Relaxed surfaces of NbAu7CuIn (Cm)

Miller indices refer to the conventional cell with roughly a = 9.2 Å, b = 4.1 Å, c = 9.2 Å, beta = 90.0°. A slab's termination, or an adsorbate's site, needn't be the most stable one. Unless it was free, the lattice is the bulk crystal's, which may come from another functional.

A (113) slab (42 Au, 6 Cu, 6 In and 6 Nb atoms), relaxed in RPBE with the first 20 atoms held:
60
Lattice="10.1685 0 0 -0.0236 14.7138 0 0 0 19.8118" pbc="T T F"
Au 0.229 0.157 9.825
Au 5.313 0.157 9.825
Nb 0.118 6.206 9.948
Nb 5.202 6.206 9.948
Au 2.659 7.668 9.937
Au 7.744 7.668 9.937
Au 0.097 9.14 9.926
Au 5.181 9.14 9.926
Au 2.584 10.607 9.886
Au 7.669 10.607 9.886
Cu 0.075 12.032 9.856
Cu 5.159 12.032 9.856
In 2.69 13.528 9.935
In 7.774 13.528 9.935
Au 2.726 1.787 9.982
Au 7.81 1.787 9.982
Au 0.123 3.297 9.987
Au 5.207 3.297 9.987
Au 2.666 4.752 9.97
Au 7.75 4.752 9.97
In 4.277 1.741 7.201
In 9.362 1.741 7.201
Au 4.211 10.558 7.285
Au 9.295 10.558 7.285
Au 1.733 3.107 7.417
Au 6.818 3.107 7.417
Au 4.235 7.745 7.413
Au 9.319 7.745 7.413
Au 1.622 12.025 7.396
Au 6.706 12.025 7.396
Au 4.188 13.498 7.397
Au 9.272 13.498 7.397
Au 4.292 4.801 7.517
Au 9.376 4.801 7.517
Au 1.649 6.276 7.49
Au 6.734 6.276 7.49
Cu 1.809 0.259 7.637
Cu 6.894 0.259 7.637
Nb 1.661 9.164 7.69
Nb 6.745 9.164 7.69
Nb 3.641 3.253 12.203
Nb 8.725 3.253 12.203
Cu 3.545 9.026 12.159
Cu 8.629 9.026 12.159
Au 3.788 11.93 12.233
Au 8.872 11.93 12.233
Au 3.666 6.154 12.408
Au 8.751 6.154 12.408
Au 0.997 7.678 12.39
Au 6.081 7.678 12.39
Au 1.069 13.635 12.426
Au 6.153 13.635 12.426
Au 1.076 4.703 12.477
Au 6.16 4.703 12.477
Au 3.652 0.463 12.609
Au 8.736 0.463 12.609
Au 1.103 1.891 12.666
Au 6.188 1.891 12.666
In 1.189 10.573 12.683
In 6.273 10.573 12.683

A (113) slab with H added as an adsorbate (42 Au, 6 Cu, 1 H, 6 In and 6 Nb atoms), relaxed in RPBE with the first 40 atoms held:
61
Lattice="10.1685 0 0 -0.0236 14.7138 0 0 0 19.8118" pbc="T T F"
In 4.277 1.741 5.951
In 9.362 1.741 5.951
Au 4.211 10.558 6.035
Au 9.295 10.558 6.035
Au 1.622 12.025 6.146
Au 6.706 12.025 6.146
Au 4.188 13.498 6.147
Au 9.272 13.498 6.147
Au 1.733 3.107 6.167
Au 6.818 3.107 6.167
Au 1.649 6.276 6.24
Au 6.734 6.276 6.24
Au 4.235 7.745 6.163
Au 9.319 7.745 6.163
Au 4.292 4.801 6.267
Au 9.376 4.801 6.267
Cu 1.809 0.259 6.387
Cu 6.894 0.259 6.387
Nb 1.661 9.164 6.44
Nb 6.745 9.164 6.44
Au 0.229 0.157 8.575
Au 5.313 0.157 8.575
Au 2.584 10.607 8.636
Au 7.669 10.607 8.636
Cu 0.075 12.032 8.606
Cu 5.159 12.032 8.606
Au 2.726 1.787 8.732
Au 7.81 1.787 8.732
Au 0.123 3.297 8.737
Au 5.207 3.297 8.737
Au 2.666 4.752 8.72
Au 7.75 4.752 8.72
Nb 0.118 6.206 8.698
Nb 5.202 6.206 8.698
Au 2.659 7.668 8.687
Au 7.744 7.668 8.687
Au 0.097 9.14 8.676
Au 5.181 9.14 8.676
In 2.69 13.528 8.685
In 7.774 13.528 8.685
Nb 8.7 3.225 10.944
Cu 3.538 9.008 10.908
Cu 8.61 9.018 10.911
Nb 3.624 3.223 10.996
Au 3.772 11.939 10.983
Au 8.852 11.941 10.986
Au 3.694 6.2 11.131
Au 0.963 7.688 11.116
Au 6.111 7.673 11.141
Au 6.172 4.683 11.218
Au 8.739 6.149 11.164
Au 1.077 13.591 11.175
Au 6.153 13.616 11.186
Au 3.634 0.418 11.346
Au 0.989 4.646 11.292
Au 8.703 0.433 11.356
Au 1.067 1.828 11.363
Au 6.153 1.87 11.416
In 1.18 10.563 11.435
In 6.259 10.567 11.43
H 2.86 4.669 12.057

A (113) slab with H added as an adsorbate (42 Au, 6 Cu, 1 H, 6 In and 6 Nb atoms), relaxed in RPBE with the first 40 atoms held:
61
Lattice="10.1685 0 0 -0.0236 14.7138 0 0 0 19.8118" pbc="T T F"
Au 1.103 1.891 5.896
Au 6.188 1.891 5.896
In 1.189 10.573 5.879
In 6.273 10.573 5.879
Au 3.652 0.463 5.953
Au 8.736 0.463 5.953
Au 1.076 4.703 6.085
Au 6.16 4.703 6.085
Au 1.069 13.635 6.135
Au 6.153 13.635 6.135
Au 3.666 6.154 6.154
Au 8.751 6.154 6.154
Au 0.997 7.678 6.172
Au 6.081 7.678 6.172
Au 3.788 11.93 6.329
Au 8.872 11.93 6.329
Nb 3.641 3.253 6.359
Nb 8.725 3.253 6.359
Cu 3.545 9.026 6.402
Cu 8.629 9.026 6.402
Au 2.726 1.787 8.579
Au 7.81 1.787 8.579
Au 0.123 3.297 8.575
Au 5.207 3.297 8.575
Au 2.666 4.752 8.592
Au 7.75 4.752 8.592
Nb 0.118 6.206 8.614
Nb 5.202 6.206 8.614
Au 2.659 7.668 8.624
Au 7.744 7.668 8.624
Au 0.097 9.14 8.636
Au 5.181 9.14 8.636
In 2.69 13.528 8.627
In 7.774 13.528 8.627
Au 0.229 0.157 8.737
Au 5.313 0.157 8.737
Au 2.584 10.607 8.676
Au 7.669 10.607 8.676
Cu 0.075 12.032 8.706
Cu 5.159 12.032 8.706
Cu 1.817 0.254 10.928
Cu 6.893 0.28 10.932
Nb 1.687 9.19 10.866
Nb 6.762 9.199 10.916
Au 4.251 4.821 11.049
Au 9.407 4.801 11.019
Au 6.697 6.247 11.031
Au 6.813 3.158 11.139
Au 1.656 6.29 11.086
Au 1.756 3.106 11.154
Au 4.218 7.774 11.152
Au 9.399 7.803 11.219
Au 9.329 10.616 11.227
Au 1.651 12.055 11.156
Au 6.731 12.066 11.166
Au 4.208 13.513 11.167
Au 9.278 13.546 11.167
Au 4.244 10.583 11.271
In 4.291 1.744 11.366
In 9.353 1.776 11.355
H 7.547 7.77 11.999

A (113) slab with H added as an adsorbate (42 Au, 6 Cu, 1 H, 6 In and 6 Nb atoms), relaxed in RPBE with the first 40 atoms held:
61
Lattice="10.1685 0 0 -0.0236 14.7138 0 0 0 19.8118" pbc="T T F"
Au 1.103 1.891 5.896
Au 6.188 1.891 5.896
In 1.189 10.573 5.879
In 6.273 10.573 5.879
Au 3.652 0.463 5.953
Au 8.736 0.463 5.953
Au 1.076 4.703 6.085
Au 6.16 4.703 6.085
Au 1.069 13.635 6.135
Au 6.153 13.635 6.135
Au 3.666 6.154 6.154
Au 8.751 6.154 6.154
Au 0.997 7.678 6.172
Au 6.081 7.678 6.172
Au 3.788 11.93 6.329
Au 8.872 11.93 6.329
Nb 3.641 3.253 6.359
Nb 8.725 3.253 6.359
Cu 3.545 9.026 6.402
Cu 8.629 9.026 6.402
Au 2.726 1.787 8.579
Au 7.81 1.787 8.579
Au 0.123 3.297 8.575
Au 5.207 3.297 8.575
Au 2.666 4.752 8.592
Au 7.75 4.752 8.592
Nb 0.118 6.206 8.614
Nb 5.202 6.206 8.614
Au 2.659 7.668 8.624
Au 7.744 7.668 8.624
Au 0.097 9.14 8.636
Au 5.181 9.14 8.636
In 2.69 13.528 8.627
In 7.774 13.528 8.627
Au 0.229 0.157 8.737
Au 5.313 0.157 8.737
Au 2.584 10.607 8.676
Au 7.669 10.607 8.676
Cu 0.075 12.032 8.706
Cu 5.159 12.032 8.706
Cu 6.891 0.23 10.94
Nb 6.775 9.149 10.864
Nb 1.683 9.163 10.896
Cu 1.777 0.203 10.952
Au 4.304 4.774 11.039
Au 9.381 4.802 11.041
Au 1.708 3.088 11.141
Au 6.813 3.103 11.149
Au 1.658 6.273 11.061
Au 6.757 6.27 11.076
Au 4.259 7.699 11.12
Au 9.344 7.746 11.159
Au 9.292 10.564 11.248
Au 6.713 12.034 11.165
Au 1.585 12.146 11.168
Au 4.221 13.529 11.151
Au 9.242 13.517 11.178
In 9.343 1.743 11.376
In 4.251 1.75 11.351
Au 4.331 10.499 11.357
H 2.451 10.581 11.978
